Relaxed point defects in Ba4Sn3O10 (Cmce)

Each is one defect in a periodic cell, named by the atoms that it adds and removes. Nearby atoms may have rearranged, and its site needn't be the most stable one. Unless it was free, the lattice is the bulk crystal's, which may come from another functional.

La in place of one Ba atom (Ba23LaO60Sn18, atomic moments summing to 0.9 μB), loosely relaxed in HSE06:
102
Lattice="-8.9747 -6.7122 0 8.9747 -6.7122 0 0 0 13.8413" pbc="T T T"
Sn -2.955 -6.722 0.022
Sn 2.956 -6.721 0.022
Sn 0.001 -0.024 0.01
O -4.353 -8.166 0.545
O 4.354 -8.166 0.546
O -1.353 -1.52 0.533
O 1.353 -1.521 0.533
O -1.644 -8.24 0.574
O 1.645 -8.24 0.574
Ba 0.001 -10.273 1.516
Ba -3.02 -3.575 1.543
Ba 3.021 -3.575 1.543
O 0.001 -13.036 2.034
Ba -5.969 -6.257 1.95
O -2.938 -6.301 2.042
O 2.938 -6.301 2.042
Ba 5.969 -6.257 1.951
Sn 0 -1.878 2.108
Sn -3.023 -8.523 2.178
Sn 3.023 -8.523 2.178
Ba 0 -6.356 2.154
O -3.208 -10.477 2.272
O 3.208 -10.477 2.272
O -0.002 -3.81 2.315
O -1.517 -8.4 3.522
O 1.517 -8.399 3.521
O -4.528 -8.143 3.48
O 4.527 -8.144 3.481
O -1.413 -1.443 3.492
O 1.413 -1.446 3.493
O 0.005 -10.954 4.304
La 0.002 -13.143 4.718
O -2.959 -3.721 4.673
O 2.962 -3.722 4.674
Sn 0 -8.905 4.831
Sn -6.031 -8.472 4.769
Sn 6.032 -8.471 4.769
O -6.128 -6.224 4.891
O 0 -6.176 4.911
O 6.124 -6.223 4.891
Ba -2.915 -6.282 4.984
Ba 2.916 -6.282 4.983
Ba -3.122 -10.246 5.346
Ba 3.122 -10.247 5.345
Ba 0 -3.567 5.4
O -1.51 -1.344 6.32
O 1.512 -1.346 6.321
O -4.726 -8.154 6.386
O 4.727 -8.155 6.387
O -1.459 -8.157 6.55
O 1.46 -8.158 6.548
Sn 0.001 -6.741 6.863
Sn -6.053 -6.648 6.911
Sn 6.054 -6.648 6.91
O -4.647 -5.208 7.44
O -1.353 -5.201 7.44
O 1.354 -5.202 7.439
O 4.647 -5.208 7.441
O -1.627 -11.843 7.483
O 1.626 -11.843 7.484
Ba 0 -9.831 8.535
Ba -2.98 -3.151 8.572
Ba 2.981 -3.151 8.571
Ba -2.971 -7.14 8.849
Ba 2.973 -7.14 8.849
O -6.047 -7.116 8.913
O 0.001 -7.092 8.945
O 6.049 -7.115 8.913
Ba 0.001 -0.399 8.881
Sn 0.001 -4.916 9.039
Sn -5.975 -4.893 9.089
Sn 5.976 -4.892 9.089
O 0.002 -2.939 9.185
O 3.092 -9.65 9.269
O -3.091 -9.65 9.269
O -1.512 -11.865 10.422
O 1.515 -11.865 10.423
O -4.477 -5.258 10.384
O 4.48 -5.258 10.386
O -1.493 -5.143 10.387
O 1.496 -5.143 10.385
O 0.001 -9.655 11.628
O -3.038 -2.956 11.576
O 3.039 -2.957 11.577
Sn 0.001 -11.619 11.72
Sn -2.994 -4.925 11.702
Sn 2.996 -4.925 11.703
O 0.001 -0.417 11.836
Ba -5.964 -7.144 11.881
O -2.956 -7.146 11.853
Ba 0.001 -7.12 11.865
O 2.958 -7.146 11.853
Ba 5.966 -7.143 11.882
Ba -2.999 -9.867 12.236
Ba 3.001 -9.866 12.236
Ba 0.001 -3.193 12.202
O -1.354 -11.956 13.349
O 1.355 -11.957 13.35
O -4.334 -5.24 13.331
O -1.635 -5.213 13.313
O 1.635 -5.212 13.312
O 4.335 -5.24 13.332

La in place of one Ba atom (Ba23LaO60Sn18, charge -1), loosely relaxed in HSE06:
102
Lattice="-8.9747 -6.7122 0 8.9747 -6.7122 0 0 0 13.8413" pbc="T T T"
Sn -2.947 -6.726 0.036
Sn 2.949 -6.726 0.037
O -1.358 -1.583 0.48
O 1.358 -1.587 0.479
O -1.649 -8.252 0.585
O 1.65 -8.252 0.582
O -4.354 -8.157 0.559
O 4.356 -8.158 0.559
Ba 0 -10.301 1.366
Ba -3.015 -3.59 1.558
Ba 3.016 -3.589 1.556
O 0.004 -13.148 1.969
Ba -5.975 -6.255 1.957
Ba 5.975 -6.254 1.958
O -2.916 -6.314 2.055
O 2.917 -6.314 2.057
Sn 0 -1.919 2.07
O -3.266 -10.485 2.241
O 3.264 -10.487 2.239
Sn -3.021 -8.537 2.195
Sn 3.021 -8.539 2.194
Ba 0.001 -6.404 2.247
O -0.004 -3.844 2.302
O -4.523 -8.136 3.498
O 4.52 -8.14 3.5
O -1.424 -1.477 3.464
O 1.423 -1.483 3.466
O -1.531 -8.46 3.557
O 1.528 -8.466 3.551
O -0.021 -11.126 3.898
La 0 -13.175 4.634
O -2.981 -3.714 4.706
O 2.987 -3.714 4.707
Sn -0.001 -9.22 4.767
Sn -6.037 -8.464 4.772
Sn 6.038 -8.464 4.771
O -6.145 -6.215 4.886
O 6.134 -6.218 4.887
O 0.002 -6.081 4.921
Ba -2.882 -6.288 5.024
Ba 2.884 -6.287 5.022
Ba -3.168 -10.2 5.41
Ba 3.169 -10.194 5.421
Ba 0 -3.552 5.462
O -1.503 -1.332 6.317
O 1.507 -1.338 6.321
O -4.745 -8.145 6.397
O 4.749 -8.15 6.4
O -1.598 -7.977 6.731
O 1.605 -7.974 6.732
Sn 0.002 -6.744 6.836
Sn -6.064 -6.631 6.902
Sn 6.064 -6.631 6.904
O -4.65 -5.197 7.443
O 4.65 -5.198 7.445
O -1.633 -11.807 7.468
O 1.633 -11.808 7.47
O -1.344 -5.118 7.452
O 1.346 -5.116 7.453
Ba 0.001 -9.755 8.388
Ba -2.968 -3.139 8.585
Ba 2.969 -3.139 8.582
Ba -2.95 -7.122 8.848
O -6.074 -7.094 8.905
Ba 2.954 -7.122 8.851
O 6.077 -7.095 8.906
Ba 0 -0.376 8.873
O 0.002 -7.035 8.985
Sn 0.001 -4.89 9.033
Sn -5.978 -4.88 9.091
Sn 5.98 -4.88 9.09
O 0.001 -2.905 9.221
O -3.114 -9.642 9.276
O 3.117 -9.642 9.275
O -1.506 -11.846 10.417
O 1.51 -11.847 10.419
O -4.499 -5.26 10.404
O 4.504 -5.259 10.406
O -1.496 -5.094 10.403
O 1.499 -5.094 10.402
O -3.092 -2.957 11.585
O 3.094 -2.957 11.586
Sn 0.001 -11.618 11.712
O 0.001 -9.656 11.729
Sn -3.005 -4.926 11.711
Sn 3.007 -4.925 11.711
Ba 0.001 -7.106 11.849
O 0.001 -0.436 11.789
Ba -5.955 -7.148 11.879
O -2.95 -7.147 11.862
O 2.952 -7.146 11.863
Ba 5.958 -7.148 11.88
Ba -3.015 -9.863 12.224
Ba 3.016 -9.864 12.225
Ba 0.002 -3.215 12.177
O -1.355 -12.002 13.331
O 1.357 -12.002 13.331
O -4.337 -5.252 13.342
O 4.338 -5.252 13.344
O -1.641 -5.211 13.313
O 1.644 -5.212 13.312
Sn 0.001 -0.088 13.801

Cr in place of one Sn atom (Ba24CrO60Sn17, charge +2), loosely relaxed in r2SCAN:
102
Lattice="-8.9747 -6.7122 0 8.9747 -6.7122 0 0 0 13.8413" pbc="T T T"
Sn -2.992 -6.717 0.004
Sn 2.992 -6.716 0.004
O -4.356 -8.218 0.526
O -1.625 -8.215 0.491
O 1.626 -8.215 0.491
O 4.356 -8.217 0.525
O -1.381 -1.438 0.457
O 1.382 -1.435 0.457
Ba 0 -10.249 1.633
Ba -2.947 -3.546 1.594
Ba 2.949 -3.546 1.594
O 0 -12.949 1.859
Ba -5.952 -6.31 1.997
O -2.981 -6.313 2.029
Ba 0 -6.269 1.97
O 2.981 -6.312 2.029
Ba 5.953 -6.31 1.996
Sn -2.989 -8.537 2.138
Sn 2.991 -8.536 2.138
Sn 0.001 -1.732 2.087
O -2.946 -10.507 2.223
O 2.948 -10.507 2.223
O 0.002 -3.711 2.189
O -1.484 -8.271 3.444
O 1.486 -8.271 3.444
O -1.49 -1.475 3.437
O 1.492 -1.475 3.437
O -4.462 -8.286 3.501
O 4.464 -8.286 3.5
O 0 -10.492 4.723
O -2.931 -3.765 4.668
O 2.932 -3.765 4.668
Sn -6 -8.508 4.788
Sn 0.001 -8.52 4.771
Sn 6.002 -8.508 4.788
O -5.963 -6.288 4.928
O 0.001 -6.295 4.883
O 5.965 -6.288 4.928
Ba 0.001 -13.005 4.983
Ba -2.983 -6.291 4.959
Ba 2.984 -6.29 4.959
Ba -3.005 -10.252 5.285
Ba 3.007 -10.253 5.285
Ba 0.001 -3.543 5.277
O -1.365 -8.202 6.396
O 1.367 -8.203 6.396
O -1.621 -1.478 6.419
O 1.623 -1.478 6.418
O -4.64 -8.209 6.459
O 4.641 -8.209 6.459
Sn -5.989 -6.701 6.949
Sn 0.001 -6.704 6.904
Sn 5.99 -6.701 6.949
O -1.368 -5.233 7.436
O 1.37 -5.233 7.437
O -1.608 -11.932 7.492
O 1.61 -11.93 7.49
O -4.645 -5.184 7.499
O 4.647 -5.183 7.499
Ba 0 -9.868 8.298
Ba -2.9 -3.179 8.445
Ba 2.902 -3.179 8.446
Ba -2.986 -7.166 8.907
Ba 2.987 -7.166 8.906
O 0 -7.129 8.941
Ba 0.001 -0.46 8.935
O -6.057 -7.077 9
O 6.057 -7.077 9
Sn -6.009 -4.89 9.087
Sn 0 -4.938 9.067
Sn 6.01 -4.89 9.088
O 0.001 -2.969 9.143
O -2.726 -9.671 9.343
O 2.728 -9.672 9.343
O -1.52 -5.192 10.372
O 1.52 -5.194 10.372
O -1.291 -11.823 10.501
O 1.288 -11.822 10.495
O -4.608 -5.172 10.475
O 4.607 -5.171 10.474
Cr 0.002 -11.494 11.596
O -3.047 -2.954 11.564
O 3.044 -2.954 11.562
O 0 -9.849 11.662
Sn -3.015 -4.918 11.698
Sn 3.015 -4.918 11.698
O 0.003 -0.543 11.728
O -3.005 -7.127 11.815
O 3.007 -7.127 11.815
Ba -5.997 -7.181 11.894
Ba 5.997 -7.18 11.892
Ba 0 -7.101 11.882
Ba -3.066 -9.878 12.32
Ba 3.069 -9.876 12.318
Ba 0 -3.188 12.253
O -1.238 -11.878 13.016
O 1.234 -11.874 13.013
O -1.626 -5.233 13.305
O 1.625 -5.234 13.304
O -4.358 -5.226 13.358
O 4.357 -5.225 13.358
Sn -0.001 -0.001 13.681

Cr in place of one Sn atom (Ba24CrO60Sn17, atomic moments summing to 1.8 μB), loosely relaxed in r2SCAN:
102
Lattice="-8.9747 -6.7122 0 8.9747 -6.7122 0 0 0 13.8413" pbc="T T T"
Cr -8.969 -6.707 0.001
Sn -2.99 -6.704 0.002
Sn 2.993 -6.706 0.005
O -1.314 -1.39 0.422
O 1.324 -1.399 0.434
O -4.355 -8.2 0.515
O -1.629 -8.199 0.524
O 1.63 -8.199 0.525
O 4.358 -8.2 0.52
Ba -0.005 -10.288 1.478
Ba -2.983 -3.537 1.59
Ba 2.982 -3.535 1.589
O -0.009 -13.002 1.847
Ba -6.023 -6.275 1.896
Ba 6.025 -6.268 1.891
O -2.988 -6.281 2.02
Ba 0.001 -6.274 1.978
O 2.988 -6.281 2.022
Sn -2.992 -8.515 2.147
Sn 2.989 -8.519 2.148
O -0.001 -3.725 2.142
Sn 0.003 -1.748 2.056
O -2.995 -10.483 2.258
O 2.989 -10.486 2.258
O -1.502 -1.472 3.382
O 1.487 -1.469 3.403
O -4.496 -8.243 3.457
O -1.513 -8.224 3.48
O 1.511 -8.224 3.481
O 4.486 -8.249 3.464
O -2.913 -3.756 4.61
O 2.915 -3.755 4.612
O -0.001 -10.49 4.666
Sn -6.01 -8.495 4.755
Sn -0.001 -8.522 4.775
Sn 6.009 -8.497 4.752
O -5.99 -6.273 4.907
Ba -2.998 -6.277 4.948
O 0 -6.282 4.9
Ba 2.999 -6.277 4.947
O 5.986 -6.277 4.904
Ba -0.001 -12.996 4.952
Ba -2.989 -10.245 5.333
Ba 2.989 -10.243 5.331
Ba 0.003 -3.542 5.332
O -4.64 -8.209 6.394
O -1.362 -8.203 6.406
O 1.362 -8.203 6.406
O 4.643 -8.213 6.398
O -1.608 -1.474 6.377
O 1.612 -1.474 6.385
Sn -5.988 -6.704 6.925
Sn 0 -6.706 6.922
Sn 5.99 -6.706 6.922
O -1.36 -5.208 7.443
O 1.363 -5.21 7.442
O -1.614 -11.931 7.458
O 1.611 -11.935 7.472
O -4.642 -5.197 7.453
O 4.639 -5.203 7.452
Ba 0 -9.869 8.511
Ba -2.988 -3.165 8.516
Ba 2.991 -3.163 8.513
O -5.987 -7.134 8.943
Ba -2.998 -7.131 8.902
O 0.001 -7.127 8.946
Ba 3.001 -7.135 8.9
O 5.997 -7.133 8.941
Ba 0.002 -0.413 8.895
Sn -6.008 -4.914 9.098
Sn 0.003 -4.887 9.073
Sn 6.009 -4.911 9.09
O -2.924 -9.652 9.233
O 2.912 -9.655 9.247
O 0.005 -2.919 9.182
O -1.483 -11.926 10.439
O -4.486 -5.17 10.385
O -1.506 -5.181 10.372
O 1.514 -5.186 10.368
O 4.499 -5.173 10.391
O 1.504 -11.948 10.47
O -2.999 -2.924 11.585
O 3 -2.93 11.588
O 0.022 -9.683 11.716
Sn -2.99 -4.891 11.7
Sn 2.995 -4.898 11.699
Sn -0.003 -11.659 11.789
O -2.985 -7.128 11.827
O 2.991 -7.129 11.828
Ba 0.002 -7.132 11.872
Ba 6.029 -7.136 11.949
Ba -6.019 -7.144 11.954
O -0.003 -0.41 12.002
Ba -2.986 -9.875 12.266
Ba 2.986 -9.87 12.253
Ba 0.008 -3.125 12.366
O -4.356 -5.21 13.33
O -1.63 -5.207 13.326
O 1.633 -5.211 13.324
O 4.359 -5.211 13.333
O -1.32 -12.001 13.409
O 1.315 -12.035 13.428

Cr in place of one Sn atom (Ba24CrO60Sn17, charge -1, atomic moments summing to 2.7 μB), loosely relaxed in r2SCAN:
102
Lattice="-8.9747 -6.7122 0 8.9747 -6.7122 0 0 0 13.8413" pbc="T T T"
Cr 0 -13.418 0.002
Sn -2.991 -6.707 0.006
Sn 2.993 -6.705 0.003
O -1.345 -1.445 0.45
O -4.352 -8.203 0.518
O -1.627 -8.203 0.522
O 1.629 -8.202 0.52
O 4.352 -8.202 0.524
O 1.344 -1.446 0.451
Ba 0.001 -10.34 1.467
Ba -2.967 -3.527 1.587
Ba 2.967 -3.526 1.587
Ba -6.06 -6.279 1.89
Ba 6.059 -6.278 1.893
O -0.001 -13.018 1.972
O -2.977 -6.283 2.022
Ba -0.002 -6.282 1.97
O 2.976 -6.284 2.021
Sn -2.986 -8.519 2.145
Sn 2.983 -8.521 2.147
Sn -0.001 -1.74 2.054
O -0.002 -3.734 2.183
O -2.984 -10.486 2.27
O 2.981 -10.488 2.272
O -1.502 -1.538 3.422
O 1.494 -1.539 3.428
O -4.489 -8.243 3.457
O -1.518 -8.225 3.491
O 1.509 -8.223 3.485
O 4.478 -8.245 3.467
O -2.966 -3.77 4.648
O 2.964 -3.77 4.646
O -0.002 -10.493 4.687
Sn -5.993 -8.509 4.763
Sn -0.002 -8.525 4.777
Sn 5.991 -8.509 4.764
Ba 0 -13.011 4.914
O -5.996 -6.279 4.903
Ba -3.009 -6.285 4.95
O -0.001 -6.279 4.901
Ba 3.007 -6.284 4.95
O 5.993 -6.28 4.905
Ba -2.983 -10.252 5.335
Ba 2.984 -10.252 5.333
Ba 0 -3.531 5.297
O -4.632 -8.202 6.398
O -1.363 -8.196 6.407
O 1.363 -8.197 6.404
O 4.634 -8.202 6.404
O -1.62 -1.485 6.386
O 1.621 -1.486 6.389
Sn -5.995 -6.706 6.922
Sn 0.001 -6.705 6.925
Sn 5.997 -6.705 6.924
O -4.633 -5.208 7.445
O -1.361 -5.212 7.444
O 1.365 -5.213 7.44
O 4.633 -5.209 7.45
O -1.62 -11.923 7.457
O 1.622 -11.924 7.461
Ba 0.002 -9.878 8.55
Ba -2.983 -3.159 8.515
Ba 2.985 -3.157 8.512
O -5.993 -7.13 8.941
Ba -3.003 -7.123 8.898
O 0.003 -7.131 8.948
Ba 3.009 -7.124 8.897
O 6.001 -7.129 8.943
Ba 0.002 -0.4 8.934
Sn -5.99 -4.9 9.084
Sn 0.004 -4.886 9.07
Sn 5.995 -4.9 9.084
O -2.967 -9.638 9.202
O 2.967 -9.638 9.202
O 0.005 -2.918 9.161
O -1.49 -11.865 10.417
O 1.505 -11.873 10.426
O -4.477 -5.169 10.381
O -1.506 -5.183 10.364
O 1.519 -5.185 10.358
O 4.493 -5.171 10.392
O -2.985 -2.92 11.575
O 2.99 -2.923 11.576
O 0.009 -9.678 11.67
Sn -2.982 -4.887 11.7
Sn 2.988 -4.89 11.702
Sn 0.004 -11.672 11.793
O -2.972 -7.124 11.828
O 2.978 -7.125 11.827
Ba 0.003 -7.129 11.879
O 0 -0.394 11.875
Ba -6.058 -7.131 11.954
Ba 6.062 -7.13 11.955
Ba -2.967 -9.883 12.265
Ba 2.968 -9.883 12.26
Ba 0.001 -3.071 12.38
O -4.35 -5.21 13.325
O -1.63 -5.207 13.33
O 1.631 -5.207 13.327
O 4.353 -5.209 13.33
O -1.343 -11.964 13.396
O 1.346 -11.968 13.399

Cr in place of one Sn atom (Ba24CrO60Sn17, charge +1, atomic moments summing to 0.9 μB), loosely relaxed in r2SCAN:
102
Lattice="-8.9747 -6.7122 0 8.9747 -6.7122 0 0 0 13.8413" pbc="T T T"
Sn -2.998 -6.722 -0.001
Sn 3 -6.721 -0.001
O -4.352 -8.224 0.527
O -1.624 -8.21 0.494
O 1.626 -8.21 0.494
O 4.354 -8.223 0.527
O -1.381 -1.437 0.466
O 1.383 -1.437 0.464
Ba 0 -10.254 1.594
Ba -2.948 -3.542 1.572
Ba 2.95 -3.542 1.573
O 0.003 -12.952 1.869
Ba -5.959 -6.309 1.984
O -2.985 -6.309 2.023
Ba 0.001 -6.269 1.968
O 2.988 -6.309 2.024
Ba 5.961 -6.308 1.984
Sn -2.985 -8.539 2.14
Sn 2.988 -8.539 2.14
Sn 0.002 -1.73 2.084
O -2.937 -10.509 2.229
O 2.94 -10.508 2.227
O 0.002 -3.713 2.19
O -1.484 -8.253 3.447
O 1.488 -8.254 3.449
O -1.489 -1.478 3.437
O 1.493 -1.478 3.437
O -4.464 -8.285 3.493
O 4.467 -8.286 3.492
O 0 -10.496 4.688
O -2.936 -3.767 4.665
O 2.938 -3.767 4.666
Sn -5.996 -8.508 4.784
Sn 0.001 -8.526 4.772
Sn 5.999 -8.508 4.784
O -5.957 -6.287 4.919
O 0.002 -6.295 4.895
O 5.959 -6.287 4.919
Ba 0.002 -13.003 4.995
Ba -2.984 -6.292 4.958
Ba 2.986 -6.291 4.958
Ba -2.997 -10.253 5.324
Ba 2.999 -10.254 5.325
Ba 0.002 -3.54 5.303
O -4.634 -8.205 6.45
O -1.361 -8.208 6.398
O 1.363 -8.208 6.398
O 4.636 -8.206 6.449
O -1.627 -1.482 6.408
O 1.629 -1.482 6.408
Sn -5.989 -6.699 6.946
Sn 0.001 -6.712 6.918
Sn 5.991 -6.7 6.945
O -1.369 -5.231 7.439
O 1.371 -5.231 7.44
O -1.611 -11.925 7.455
O 1.613 -11.924 7.455
O -4.654 -5.19 7.505
O 4.656 -5.19 7.504
Ba 0 -9.887 8.39
Ba -2.942 -3.174 8.473
Ba 2.944 -3.173 8.473
Ba -2.998 -7.146 8.903
Ba 2.999 -7.145 8.903
O -6.054 -7.089 8.99
O 0 -7.129 8.95
O 6.054 -7.089 8.99
Ba 0.001 -0.411 8.981
Sn -6.048 -4.89 9.108
Sn 0.001 -4.921 9.063
Sn 6.049 -4.89 9.108
O 0.002 -2.956 9.15
O -2.819 -9.645 9.287
O 2.82 -9.645 9.289
O -1.31 -11.794 10.44
O 1.305 -11.793 10.435
O -1.511 -5.186 10.378
O 1.511 -5.188 10.379
O 4.582 -5.162 10.449
O -4.582 -5.163 10.451
O -3.034 -2.948 11.578
O 3.031 -2.948 11.575
Cr 0 -11.438 11.657
O 0 -9.797 11.71
Sn -3.013 -4.913 11.699
Sn 3.013 -4.913 11.698
O -0.001 -0.581 11.741
O -2.998 -7.127 11.812
O 3.001 -7.126 11.813
Ba -6.025 -7.151 11.868
Ba 6.026 -7.15 11.868
Ba 0 -7.09 11.882
Ba 0.002 -3.179 12.249
Ba -3.042 -9.889 12.281
Ba 3.048 -9.887 12.281
O -1.269 -11.889 13.039
O 1.272 -11.89 13.032
O -4.36 -5.226 13.35
O -1.628 -5.235 13.31
O 1.629 -5.235 13.31
O 4.361 -5.225 13.349
Sn 0.001 -13.415 13.675

Cr in place of one Sn atom (Ba24CrO60Sn17, charge -2, atomic moments summing to 2 μB), loosely relaxed in r2SCAN:
102
Lattice="-8.9747 -6.7122 0 8.9747 -6.7122 0 0 0 13.8413" pbc="T T T"
O -4.369 -8.2 0.518
O -1.628 -8.212 0.493
O 1.629 -8.213 0.488
O 4.372 -8.2 0.521
O -1.366 -1.49 0.48
O 1.37 -1.488 0.483
Ba 0 -10.283 1.451
Ba -2.985 -3.553 1.577
Ba 2.989 -3.551 1.579
O -0.002 -13.005 1.978
Ba -5.996 -6.309 1.963
O -2.989 -6.282 2.009
Ba 0.001 -6.3 1.966
O 2.986 -6.281 2.01
Ba 5.998 -6.309 1.962
Sn -2.993 -8.543 2.135
Sn 2.994 -8.54 2.133
Sn 0.002 -1.799 2.105
O 0.004 -3.779 2.249
O -3.001 -10.517 2.261
O 3.002 -10.514 2.257
O -1.496 -1.541 3.447
O 1.496 -1.534 3.449
O -4.479 -8.256 3.477
O 4.477 -8.25 3.477
O -1.498 -8.24 3.451
O 1.498 -8.246 3.45
O -0.003 -10.529 4.624
O -2.984 -3.803 4.639
O 2.976 -3.801 4.641
Sn -0.001 -8.559 4.768
Sn -5.987 -8.539 4.788
Sn 5.986 -8.54 4.787
O -5.986 -6.28 4.912
Ba -2.989 -6.316 4.95
O 0.002 -6.277 4.899
O 5.991 -6.281 4.911
Ba 0.002 -13.025 4.965
Ba 2.985 -6.312 4.951
Ba 0.002 -3.561 5.317
Ba -2.979 -10.264 5.35
Ba 2.978 -10.266 5.351
O -4.62 -8.205 6.437
O -1.374 -8.213 6.391
O 1.373 -8.214 6.393
O 4.619 -8.203 6.433
O -1.628 -1.509 6.417
O 1.628 -1.507 6.416
Sn -5.995 -6.709 6.936
Sn 0.001 -6.736 6.92
Sn 5.996 -6.708 6.937
O -1.365 -5.226 7.438
O 1.367 -5.227 7.441
O -1.609 -11.928 7.454
O 1.613 -11.928 7.453
O -4.642 -5.196 7.462
O 4.646 -5.19 7.455
Ba -2.972 -3.156 8.531
Ba 2.97 -3.155 8.53
Ba 0.001 -9.892 8.697
O -0.003 -7.15 8.95
Ba -3.003 -7.111 8.898
Ba 3.005 -7.111 8.898
O -6 -7.119 8.971
O 5.996 -7.119 8.972
Ba 0 -0.368 8.997
Sn -6.016 -4.878 9.087
Sn 0.001 -4.903 9.06
Sn 6.018 -4.876 9.086
O -2.939 -9.613 9.213
O 2.956 -9.614 9.21
O 0.005 -2.929 9.183
O -1.454 -11.816 10.415
O 1.454 -11.809 10.413
O -1.5 -5.202 10.374
O 1.498 -5.21 10.376
O -4.493 -5.135 10.385
O 4.488 -5.124 10.379
O -2.879 -2.908 11.508
O 2.87 -2.905 11.509
Cr 0 -11.65 11.709
O -0.001 -9.745 11.682
Sn -2.99 -4.869 11.703
Sn 2.989 -4.866 11.7
O -2.993 -7.127 11.808
O 3 -7.126 11.81
O 0.004 -0.443 11.773
Ba -0.002 -7.165 11.877
Ba -6.012 -7.11 11.873
Ba 6.014 -7.11 11.87
Ba -2.824 -9.923 12.217
Ba 2.825 -9.924 12.216
Ba 0.001 -3.142 12.226
O -1.351 -11.923 13.277
O 1.353 -11.923 13.28
O -4.351 -5.192 13.317
O -1.626 -5.22 13.324
O 1.628 -5.222 13.321
O 4.35 -5.191 13.316
Sn 0 -13.403 13.766
Sn -3.004 -6.716 13.826
Sn 3.006 -6.717 13.829

Cr in place of one Sn atom (Ba24CrO60Sn17, charge +2), loosely relaxed in HSE06:
102
Lattice="-8.9747 -6.7122 0 8.9747 -6.7122 0 0 0 13.8413" pbc="T T T"
Cr 0.009 -13.229 0.342
O -4.388 -8.172 0.527
O -1.669 -8.174 0.517
O 1.671 -8.18 0.521
O 4.39 -8.174 0.521
O -1.2 -1.223 0.535
O 1.209 -1.214 0.53
Ba -0.004 -10.038 1.277
Ba -3.059 -3.589 1.576
Ba 3.06 -3.593 1.574
O 0.008 -12.746 1.915
Ba -5.913 -6.263 1.995
O -3.009 -6.296 2.017
Ba 0.004 -6.3 1.961
O 3.015 -6.298 2.015
Ba 5.923 -6.265 1.991
Sn -3.019 -8.51 2.142
Sn 3.026 -8.509 2.142
O 0.018 -3.823 2.054
Sn 0.004 -1.915 2.127
O -3.094 -10.471 2.152
O 3.11 -10.469 2.163
O 1.479 -1.396 3.346
O -1.473 -8.345 3.419
O 1.495 -8.342 3.436
O -1.462 -1.397 3.357
O -4.48 -8.25 3.491
O 4.502 -8.243 3.476
O -2.82 -3.736 4.549
O 2.828 -3.737 4.551
Sn -6.032 -8.497 4.744
Sn 6.038 -8.496 4.745
Sn 0.003 -8.488 4.766
O -5.995 -6.287 4.904
O 0.003 -6.297 4.876
Ba 2.999 -6.257 4.948
O 6.006 -6.284 4.905
Ba 0.002 -12.957 5.013
Ba -2.995 -6.255 4.952
O 0.003 -10.426 5.08
Ba -2.997 -10.22 5.376
Ba 2.998 -10.219 5.379
Ba 0 -3.553 5.488
O -4.681 -8.244 6.382
O 4.68 -8.238 6.373
O -1.379 -8.128 6.381
O 1.38 -8.128 6.386
O -1.595 -1.459 6.366
O 1.595 -1.459 6.361
Sn -5.981 -6.724 6.92
Sn 0 -6.674 6.914
Sn 5.981 -6.722 6.92
O -4.63 -5.239 7.425
O -1.347 -5.182 7.441
O 1.347 -5.181 7.445
O 4.634 -5.231 7.419
O -1.629 -11.958 7.485
O 1.634 -11.953 7.475
Ba -0.002 -9.912 8.091
Ba -3.026 -3.167 8.526
Ba 3.021 -3.17 8.524
O -6.012 -7.118 8.946
Ba -2.97 -7.137 8.883
O -0.001 -7.131 8.918
Ba 2.97 -7.135 8.883
O 5.998 -7.118 8.945
Ba 0 -0.47 8.867
O -3.016 -9.657 9.146
O 3.039 -9.656 9.14
Sn -5.972 -4.907 9.067
Sn -0.003 -4.904 9.082
Sn 5.969 -4.909 9.07
O -0.001 -2.942 9.217
O 4.438 -5.151 10.348
O -4.46 -5.164 10.364
O -1.489 -5.214 10.387
O 1.472 -5.214 10.399
O -1.614 -11.795 10.531
O 1.587 -11.769 10.507
O -2.967 -2.944 11.607
O 2.953 -2.941 11.617
Sn -0.005 -11.807 11.678
Sn -2.976 -4.912 11.69
Sn 2.969 -4.91 11.69
O -3.002 -7.159 11.821
O 2.999 -7.161 11.819
O 0.007 -0.39 11.803
Ba -5.994 -7.158 11.883
Ba -0.005 -7.165 11.865
Ba 5.988 -7.162 11.887
Ba -3.055 -9.857 12.207
Ba 3.058 -9.859 12.202
Ba 0.001 -3.059 12.231
O -0.015 -9.952 12.302
O -4.366 -5.219 13.297
O -1.644 -5.243 13.301
O 1.643 -5.248 13.305
O 4.364 -5.221 13.291
O -1.263 -12.277 13.546
O 1.265 -12.26 13.539
Sn -3.016 -6.708 13.827
Sn 3.016 -6.712 13.826
